Relaxed surfaces of TaW3Si8 (P4/mmm)

Miller indices refer to the conventional cell with roughly a = 4.6 Å, c = 7.9 Å. A slab's termination, or an adsorbate's site, needn't be the most stable one. Unless it was free, the lattice is the bulk crystal's, which may come from another functional.

A (100) slab (16 Si, 2 Ta and 6 W atoms), relaxed in RPBE with the first 12 atoms held:
24
Lattice="4.6049 0 0 0 7.9802 0 0 0 21.8073" pbc="T T F"
Si 0 1.289 6.101
Si 0 6.691 6.101
Si 2.302 2.713 6.161
Si 2.302 5.268 6.161
W 2.302 0 6.346
W 0 3.99 6.34
Ta 0 0 8.502
Si 2.302 1.335 8.502
Si 0 2.675 8.502
W 2.302 3.99 8.502
Si 0 5.305 8.502
Si 2.302 6.645 8.502
W 2.302 0 10.806
Si 2.302 2.668 10.798
W 0 3.99 10.776
Si 2.302 5.313 10.798
Si 0 1.319 10.868
Si 0 6.661 10.868
W 2.302 3.99 12.931
Si 2.302 1.345 13.137
Si 0 2.745 13.138
Si 0 5.235 13.138
Si 2.302 6.635 13.137
Ta 0 0 13.151

A (100) slab (16 Si, 2 Ta and 6 W atoms), relaxed in RPBE with the first 12 atoms held:
24
Lattice="4.6049 0 0 0 7.9802 0 0 0 21.8073" pbc="T T F"
Ta 0 0 6.195
Si 2.302 1.342 6.184
Si 0 2.738 6.164
Si 0 5.242 6.164
Si 2.302 6.638 6.184
W 2.302 3.99 6.364
W 2.302 0 8.502
Si 0 1.335 8.502
Si 2.302 2.675 8.502
W 0 3.99 8.502
Si 2.302 5.305 8.502
Si 0 6.645 8.502
Ta 0 0 10.825
Si 2.302 1.343 10.824
Si 0 2.674 10.826
W 2.302 3.99 10.771
Si 0 5.306 10.826
Si 2.302 6.637 10.824
W 2.302 0 12.974
W 0 3.99 12.975
Si 2.302 2.717 13.139
Si 2.302 5.263 13.139
Si 0 1.291 13.226
Si 0 6.689 13.226

A (100) slab with H added as an adsorbate (1 H, 32 Si, 4 Ta and 12 W atoms), relaxed in RPBE with the first 24 atoms held:
49
Lattice="-9.2097 0 0 -4.6049 -7.9802 0 0 0 21.8073" pbc="T T F"
Si -9.21 -6.691 6.101
Si -4.605 -6.691 6.101
Si -9.21 -1.289 6.101
Si -4.605 -1.289 6.101
Si -11.512 -5.268 6.161
Si -6.907 -5.268 6.161
Si -6.907 -2.713 6.161
Si -2.302 -2.713 6.161
W -9.21 -3.99 6.34
W -4.605 -3.99 6.34
W -6.907 0 6.346
W -2.302 0 6.346
Si -11.512 -6.645 8.502
Si -6.907 -6.645 8.502
Si -9.21 -5.305 8.502
Si -4.605 -5.305 8.502
W -6.907 -3.99 8.502
W -2.302 -3.99 8.502
Si -9.21 -2.675 8.502
Si -4.605 -2.675 8.502
Si -6.907 -1.335 8.502
Si -2.302 -1.335 8.502
Ta -4.605 0 8.502
Ta 0 0 8.502
W -6.907 -7.975 10.789
Si -11.512 -5.319 10.811
Si -6.908 -5.31 10.791
W -9.227 -3.99 10.791
W -4.589 -3.99 10.791
Si -6.908 -2.671 10.791
Si -2.303 -2.659 10.812
W -6.907 -0.004 10.79
Si -9.209 -6.658 10.868
Si -4.605 -6.657 10.868
Si -9.208 -1.321 10.868
Si -4.605 -1.322 10.868
W -6.911 -3.993 12.921
W -2.305 -3.986 13.012
Si -11.513 -6.637 13.118
Si -6.908 -6.646 13.147
Si -6.908 -1.347 13.145
Si -2.303 -1.328 13.118
Ta -9.206 0 13.144
Ta -4.61 0.001 13.144
Si -9.194 -5.228 13.158
Si -4.627 -5.228 13.157
Si -9.191 -2.752 13.157
Si -4.631 -2.752 13.156
H -2.304 -3.978 14.773

A (100) slab with H added as an adsorbate (1 H, 32 Si, 4 Ta and 12 W atoms), relaxed in RPBE with the first 24 atoms held:
49
Lattice="-9.2097 0 0 -4.6049 -7.9802 0 0 0 21.8073" pbc="T T F"
Si -11.512 -6.638 6.184
Si -6.907 -6.638 6.184
Si -9.21 -5.242 6.164
Si -4.605 -5.242 6.164
Si -9.21 -2.738 6.164
Si -4.605 -2.738 6.164
Si -6.907 -1.342 6.184
Si -2.302 -1.342 6.184
Ta -4.605 0 6.195
Ta 0 0 6.195
W -6.907 -3.99 6.364
W -2.302 -3.99 6.364
Si -9.21 -6.645 8.502
Si -4.605 -6.645 8.502
Si -11.512 -5.305 8.502
Si -6.907 -5.305 8.502
W -9.21 -3.99 8.502
W -4.605 -3.99 8.502
Si -6.907 -2.675 8.502
Si -2.302 -2.675 8.502
Si -9.21 -1.335 8.502
Si -4.605 -1.335 8.502
W -6.907 0 8.502
W -2.302 0 8.502
Ta -9.21 -7.975 10.81
Si -11.513 -6.64 10.827
Si -6.907 -6.64 10.827
Si -9.21 -5.302 10.816
Si -4.605 -5.318 10.844
W -6.891 -3.991 10.784
W -2.319 -3.991 10.784
Si -9.21 -2.68 10.817
Si -4.605 -2.664 10.844
Si -6.907 -1.342 10.827
Si -2.303 -1.342 10.827
Ta -9.21 -0.007 10.81
W -9.21 -3.992 12.968
W -6.907 -0.001 12.981
W -2.303 -0.001 12.981
Si -11.497 -5.264 13.148
Si -6.924 -5.264 13.149
W -4.605 -3.992 13.063
Si -6.924 -2.719 13.149
Si -2.287 -2.719 13.148
Si -9.21 -6.697 13.227
Si -4.605 -6.694 13.206
Si -9.21 -1.286 13.227
Si -4.605 -1.288 13.206
H -4.605 -3.991 14.821

A (100) slab with H added as an adsorbate (1 H, 32 Si, 4 Ta and 12 W atoms), relaxed in RPBE with the first 24 atoms held:
49
Lattice="-9.2097 0 0 -4.6049 -7.9802 0 0 0 21.8073" pbc="T T F"
Si -9.21 -6.691 6.101
Si -4.605 -6.691 6.101
Si -9.21 -1.289 6.101
Si -4.605 -1.289 6.101
Si -11.512 -5.268 6.161
Si -6.907 -5.268 6.161
Si -6.907 -2.713 6.161
Si -2.302 -2.713 6.161
W -9.21 -3.99 6.34
W -4.605 -3.99 6.34
W -6.907 0 6.346
W -2.302 0 6.346
Si -11.512 -6.645 8.502
Si -6.907 -6.645 8.502
Si -9.21 -5.305 8.502
Si -4.605 -5.305 8.502
W -6.907 -3.99 8.502
W -2.302 -3.99 8.502
Si -9.21 -2.675 8.502
Si -4.605 -2.675 8.502
Si -6.907 -1.335 8.502
Si -2.302 -1.335 8.502
Ta -4.605 0 8.502
Ta 0 0 8.502
Si -11.513 -5.314 10.797
Si -6.907 -5.314 10.797
W -9.21 -3.995 10.774
W -4.605 -3.988 10.773
Si -6.908 -2.669 10.798
Si -2.302 -2.669 10.798
W -6.904 -0.001 10.809
W -2.306 -0.001 10.809
Si -4.605 -6.652 10.853
Si -9.21 -6.645 10.883
Si -9.21 -1.33 10.852
Si -4.605 -1.337 10.883
W -11.512 -3.993 12.932
W -6.907 -3.993 12.932
Si -11.533 -6.634 13.135
Si -6.887 -6.634 13.135
Si -9.21 -5.23 13.109
Si -4.605 -2.755 13.108
Si -6.927 -1.351 13.134
Si -2.283 -1.351 13.134
Ta -9.21 -0.003 13.115
Si -4.605 -5.242 13.155
Si -9.21 -2.743 13.154
Ta -4.605 -0.003 13.288
H -4.605 -0.009 15.105

A (100) slab with OH added as an adsorbate (1 H, 1 O, 32 Si, 4 Ta and 12 W atoms), relaxed in RPBE with the first 24 atoms held:
50
Lattice="-9.2097 0 0 -4.6049 -7.9802 0 0 0 21.8073" pbc="T T F"
Si -9.21 -6.691 6.101
Si -4.605 -6.691 6.101
Si -9.21 -1.289 6.101
Si -4.605 -1.289 6.101
Si -11.512 -5.268 6.161
Si -6.907 -5.268 6.161
Si -6.907 -2.713 6.161
Si -2.302 -2.713 6.161
W -9.21 -3.99 6.34
W -4.605 -3.99 6.34
W -6.907 0 6.346
W -2.302 0 6.346
Si -11.512 -6.645 8.502
Si -6.907 -6.645 8.502
Si -9.21 -5.305 8.502
Si -4.605 -5.305 8.502
W -6.907 -3.99 8.502
W -2.302 -3.99 8.502
Si -9.21 -2.675 8.502
Si -4.605 -2.675 8.502
Si -6.907 -1.335 8.502
Si -2.302 -1.335 8.502
Ta -4.605 0 8.502
Ta 0 0 8.502
Si -9.21 -6.65 10.837
Si -11.51 -5.316 10.794
Si -6.909 -5.316 10.795
W -9.209 -3.978 10.777
W -4.604 -4.002 10.777
Si -6.905 -2.665 10.794
Si -2.304 -2.664 10.795
Si -4.605 -1.331 10.837
W -6.913 0 10.821
W -2.293 0 10.829
Si -4.604 -6.656 10.883
Si -9.209 -1.324 10.883
W -6.908 -3.992 12.922
W -2.303 -3.989 12.922
Si -11.468 -6.614 13.133
Si -6.965 -6.619 13.139
Si -9.213 -5.248 13.139
Si -4.605 -5.224 13.102
Si -9.21 -2.757 13.102
Si -4.608 -2.732 13.139
Si -6.864 -1.367 13.132
Si -2.36 -1.362 13.14
Ta -4.614 0 13.105
Ta -0.008 0 13.434
O -0.026 -0.001 15.366
H -5.384 -7.974 15.973

A (100) slab with OH added as an adsorbate (1 H, 1 O, 32 Si, 4 Ta and 12 W atoms), relaxed in RPBE with the first 24 atoms held:
50
Lattice="-9.2097 0 0 -4.6049 -7.9802 0 0 0 21.8073" pbc="T T F"
Si -11.512 -6.638 6.184
Si -6.907 -6.638 6.184
Si -9.21 -5.242 6.164
Si -4.605 -5.242 6.164
Si -9.21 -2.738 6.164
Si -4.605 -2.738 6.164
Si -6.907 -1.342 6.184
Si -2.302 -1.342 6.184
Ta -4.605 0 6.195
Ta 0 0 6.195
W -6.907 -3.99 6.364
W -2.302 -3.99 6.364
Si -9.21 -6.645 8.502
Si -4.605 -6.645 8.502
Si -11.512 -5.305 8.502
Si -6.907 -5.305 8.502
W -9.21 -3.99 8.502
W -4.605 -3.99 8.502
Si -6.907 -2.675 8.502
Si -2.302 -2.675 8.502
Si -9.21 -1.335 8.502
Si -4.605 -1.335 8.502
W -6.907 0 8.502
W -2.302 0 8.502
Si -6.906 -6.644 10.807
Si -9.209 -5.31 10.811
Si -4.604 -5.31 10.813
W -11.511 -3.996 10.772
W -6.906 -3.983 10.772
Si -9.209 -2.67 10.812
Si -4.604 -2.67 10.811
Si -2.301 -1.336 10.807
Ta -9.191 0 10.836
Ta -4.617 0 10.83
Si -11.509 -6.651 10.867
Si -6.904 -1.329 10.867
W -9.212 -3.991 12.958
W -4.607 -3.989 12.958
W -2.303 0 12.969
Si -6.908 -5.276 13.14
Si -11.516 -5.233 13.095
Si -6.911 -2.746 13.095
Si -2.303 -2.703 13.14
Si -9.138 -6.655 13.188
Si -4.679 -6.653 13.19
Si -9.284 -1.326 13.189
Si -4.533 -1.325 13.188
W -6.91 0 13.288
O -6.903 -0.001 15.23
H -7.745 -0.001 15.712

A (111) slab (24 Si, 3 Ta and 9 W atoms), relaxed in RPBE:
36
Lattice="6.5123 0 0 3.2561 8.6189 0 0 0 22.9511" pbc="T T F"
Si 3.256 3.541 7.542
Si 6.512 3.595 7.594
Si 4.921 7.99 7.567
Si 8.104 7.99 7.567
Ta 3.256 6.111 8.404
W 1.627 1.8 8.563
W 4.886 1.8 8.563
W 6.512 6.129 8.579
Si 3.256 0.003 9.441
Si 1.648 4.302 9.405
Si 4.864 4.302 9.405
Si 3.256 8.617 9.411
Si 3.256 2.458 10.458
Si 6.512 2.453 10.462
Si 4.866 6.79 10.461
Si 8.159 6.79 10.461
W 1.628 0.619 11.476
W 4.884 0.619 11.476
W 3.256 4.929 11.476
Ta 6.512 4.929 11.476
Si 1.647 3.067 12.49
Si 4.866 3.067 12.49
Si 3.256 7.399 12.493
Si 6.512 7.404 12.489
Si 3.256 1.24 13.54
Si 6.512 1.235 13.51
Si 4.864 5.555 13.546
Si 8.16 5.555 13.546
W 6.512 3.728 14.372
W 4.886 8.057 14.388
W 8.139 8.057 14.388
Ta 3.256 3.746 14.547
Si 1.592 1.868 15.384
Si 4.921 1.868 15.384
Si 3.256 6.316 15.409
Si 6.512 6.262 15.358

A (111) slab with H added as an adsorbate (1 H, 24 Si, 3 Ta and 9 W atoms), relaxed in RPBE with the first 20 atoms held:
37
Lattice="6.5123 0 0 3.2561 8.6189 0 0 0 22.9511" pbc="T T F"
Si 3.256 3.541 6.292
Si 6.512 3.595 6.344
Si 4.921 7.99 6.317
Si 8.104 7.99 6.317
Ta 3.256 6.111 7.154
W 1.627 1.8 7.313
W 4.886 1.8 7.313
W 6.512 6.129 7.329
Si 3.256 0.003 8.191
Si 1.648 4.302 8.155
Si 4.864 4.302 8.155
Si 3.256 8.617 8.161
Si 3.256 2.458 9.208
Si 6.512 2.453 9.212
Si 4.866 6.79 9.211
Si 8.159 6.79 9.211
W 1.628 0.619 10.226
W 4.884 0.619 10.226
W 3.256 4.929 10.226
Ta 6.512 4.929 10.226
Si 1.64 3.074 11.241
Si 4.872 3.074 11.241
Si 3.256 7.401 11.237
Si 6.512 7.404 11.24
Si 6.512 1.242 12.262
Si 3.256 1.258 12.283
Si 4.865 5.555 12.297
Si 8.159 5.555 12.297
W 6.512 3.737 13.137
W 4.898 8.064 13.138
W 8.127 8.064 13.138
Ta 3.256 3.747 13.296
Si 6.512 6.27 14.134
Si 3.256 6.371 14.085
Si 1.573 1.878 14.153
Si 4.939 1.878 14.153
H 3.256 5.026 14.979

A (111) slab with H added as an adsorbate (1 H, 24 Si, 3 Ta and 9 W atoms), relaxed in RPBE with the first 20 atoms held:
37
Lattice="6.5123 0 0 3.2561 8.6189 0 0 0 22.9511" pbc="T T F"
Si 3.256 3.541 6.292
Si 6.512 3.595 6.344
Si 4.921 7.99 6.317
Si 8.104 7.99 6.317
Ta 3.256 6.111 7.154
W 1.627 1.8 7.313
W 4.886 1.8 7.313
W 6.512 6.129 7.329
Si 3.256 0.003 8.191
Si 1.648 4.302 8.155
Si 4.864 4.302 8.155
Si 3.256 8.617 8.161
Si 3.256 2.458 9.208
Si 6.512 2.453 9.212
Si 4.866 6.79 9.211
Si 8.159 6.79 9.211
W 1.628 0.619 10.226
W 4.884 0.619 10.226
W 3.256 4.929 10.226
Ta 6.512 4.929 10.226
Si 1.662 3.076 11.234
Si 4.85 3.075 11.235
Si 3.256 7.382 11.238
Si 6.512 7.408 11.242
Si 6.512 1.257 12.248
Si 3.256 1.244 12.299
Si 4.89 5.562 12.34
Si 8.134 5.562 12.339
W 6.513 3.703 13.086
W 4.86 8.071 13.127
W 8.162 8.071 13.125
Ta 3.257 3.76 13.314
Si 1.588 1.865 14.133
Si 4.925 1.866 14.132
Si 3.254 6.326 14.164
Si 6.511 6.374 14.183
H 6.511 5.739 15.552

A (111) slab with OH added as an adsorbate (1 H, 1 O, 24 Si, 3 Ta and 9 W atoms), relaxed in RPBE with the first 20 atoms held:
38
Lattice="6.5123 0 0 3.2561 8.6189 0 0 0 22.9511" pbc="T T F"
Si 3.256 3.541 6.292
Si 6.512 3.595 6.344
Si 4.921 7.99 6.317
Si 8.104 7.99 6.317
Ta 3.256 6.111 7.154
W 1.627 1.8 7.313
W 4.886 1.8 7.313
W 6.512 6.129 7.329
Si 3.256 0.003 8.191
Si 1.648 4.302 8.155
Si 4.864 4.302 8.155
Si 3.256 8.617 8.161
Si 3.256 2.458 9.208
Si 6.512 2.453 9.212
Si 4.866 6.79 9.211
Si 8.159 6.79 9.211
W 1.628 0.619 10.226
W 4.884 0.619 10.226
W 3.256 4.929 10.226
Ta 6.512 4.929 10.226
Si 1.644 3.076 11.241
Si 4.869 3.08 11.242
Si 3.259 7.399 11.237
Si 6.511 7.403 11.235
Si 6.513 1.246 12.255
Si 3.254 1.269 12.282
Si 4.854 5.555 12.317
Si 8.164 5.556 12.293
W 6.512 3.736 13.132
W 4.905 8.07 13.135
W 8.121 8.068 13.129
Ta 3.252 3.742 13.337
Si 3.25 6.44 14.115
Si 1.556 1.859 14.169
Si 4.95 1.864 14.155
Si 6.514 6.267 14.15
O 3.226 5.075 15.237
H 2.384 4.994 15.727

A (111) slab with OH added as an adsorbate (1 H, 1 O, 24 Si, 3 Ta and 9 W atoms), relaxed in RPBE with the first 20 atoms held:
38
Lattice="6.5123 0 0 3.2561 8.6189 0 0 0 22.9511" pbc="T T F"
Si 3.256 3.541 6.292
Si 6.512 3.595 6.344
Si 4.921 7.99 6.317
Si 8.104 7.99 6.317
Ta 3.256 6.111 7.154
W 1.627 1.8 7.313
W 4.886 1.8 7.313
W 6.512 6.129 7.329
Si 3.256 0.003 8.191
Si 1.648 4.302 8.155
Si 4.864 4.302 8.155
Si 3.256 8.617 8.161
Si 3.256 2.458 9.208
Si 6.512 2.453 9.212
Si 4.866 6.79 9.211
Si 8.159 6.79 9.211
W 1.628 0.619 10.226
W 4.884 0.619 10.226
W 3.256 4.929 10.226
Ta 6.512 4.929 10.226
Si 1.648 3.078 11.246
Si 4.864 3.079 11.246
Si 3.259 7.394 11.238
Si 6.511 7.406 11.241
Si 3.255 1.25 12.294
Si 6.514 1.276 12.254
Si 4.881 5.563 12.315
Si 8.148 5.563 12.297
W 6.516 3.732 13.139
W 4.858 8.071 13.139
W 8.166 8.072 13.133
Ta 3.258 3.749 13.295
Si 6.517 6.4 14.107
Si 1.607 1.862 14.166
Si 4.913 1.859 14.157
Si 3.25 6.313 14.183
O 6.523 5.056 15.22
H 7.397 4.925 15.64

A (111) slab with OH added as an adsorbate (1 H, 1 O, 24 Si, 3 Ta and 9 W atoms), relaxed in RPBE with the first 20 atoms held:
38
Lattice="6.5123 0 0 3.2561 8.6189 0 0 0 22.9511" pbc="T T F"
Si 3.256 3.541 6.292
Si 6.512 3.595 6.344
Si 4.921 7.99 6.317
Si 8.104 7.99 6.317
Ta 3.256 6.111 7.154
W 1.627 1.8 7.313
W 4.886 1.8 7.313
W 6.512 6.129 7.329
Si 3.256 0.003 8.191
Si 1.648 4.302 8.155
Si 4.864 4.302 8.155
Si 3.256 8.617 8.161
Si 3.256 2.458 9.208
Si 6.512 2.453 9.212
Si 4.866 6.79 9.211
Si 8.159 6.79 9.211
W 1.628 0.619 10.226
W 4.884 0.619 10.226
W 3.256 4.929 10.226
Ta 6.512 4.929 10.226
Si 1.66 3.077 11.236
Si 4.851 3.077 11.234
Si 3.257 7.382 11.237
Si 6.512 7.404 11.248
Si 3.256 1.248 12.294
Si 6.513 1.264 12.25
Si 4.893 5.562 12.34
Si 8.13 5.563 12.338
W 6.511 3.704 13.088
W 4.859 8.076 13.128
W 8.167 8.078 13.126
Ta 3.255 3.758 13.312
Si 1.591 1.864 14.141
Si 4.921 1.865 14.138
Si 3.256 6.332 14.156
Si 6.512 6.406 14.193
O 6.458 5.643 15.702
H 7.334 5.441 16.074
